Relaxed structures: Fm-3m Cu(111) on P63/m Si3N4(0001)

9 cells of Cu(111) on 1 of Si3N4(0001), with [01-1] along [11-20]; the film is strained by +0.3% and +0.3% in the plane and −0.1% along its normal. The learned potential PET-MAD placed the film on the substrate, for up to three pairs of terminations. DFT then relaxed up to 6 Å on each side of the interface, with the rest of the substrate held and the rest of the film rigid, and the same atoms of each slab alone.

The strained slab of Fm-3m Cu(111) alone (Cu54), relaxed in r2SCAN+rVV10:
54
Lattice="7.5971 0 0 -3.7985 6.5793 0 0 0 24" pbc="T T F"
Cu -0.037 1.5 6.905
Cu 2.495 1.5 6.905
Cu 5.028 1.5 6.906
Cu -1.303 3.693 6.905
Cu 1.229 3.693 6.905
Cu 3.761 3.693 6.905
Cu -2.57 5.886 6.905
Cu -0.037 5.886 6.905
Cu 2.495 5.886 6.905
Cu 2.494 0.039 8.929
Cu 5.027 0.038 8.929
Cu 7.559 0.039 8.93
Cu 1.228 2.232 8.929
Cu 3.761 2.232 8.929
Cu 6.293 2.232 8.93
Cu -0.038 4.425 8.929
Cu 2.495 4.425 8.929
Cu 5.027 4.425 8.929
Cu 1.225 0.773 10.971
Cu 3.758 0.773 10.971
Cu 6.29 0.773 10.971
Cu -0.041 2.966 10.971
Cu 2.492 2.966 10.971
Cu 5.024 2.966 10.971
Cu -1.307 5.159 10.971
Cu 1.225 5.159 10.971
Cu 3.758 5.159 10.971
Cu -0.036 1.502 13.014
Cu 2.496 1.502 13.014
Cu 5.028 1.502 13.014
Cu -1.303 3.696 13.014
Cu 1.23 3.696 13.014
Cu 3.762 3.696 13.014
Cu -2.569 5.889 13.014
Cu -0.036 5.889 13.014
Cu 2.496 5.889 13.014
Cu 2.5 0.032 15.042
Cu 5.032 0.032 15.042
Cu 7.565 0.032 15.042
Cu 1.234 2.225 15.042
Cu 3.766 2.225 15.042
Cu 6.298 2.225 15.042
Cu -0.032 4.419 15.042
Cu 2.5 4.419 15.042
Cu 5.032 4.419 15.042
Cu 1.234 0.764 17.064
Cu 3.766 0.764 17.064
Cu 6.298 0.764 17.064
Cu -0.032 2.957 17.064
Cu 2.5 2.957 17.064
Cu 5.032 2.957 17.064
Cu -1.299 5.151 17.064
Cu 1.234 5.151 17.064
Cu 3.766 5.151 17.064
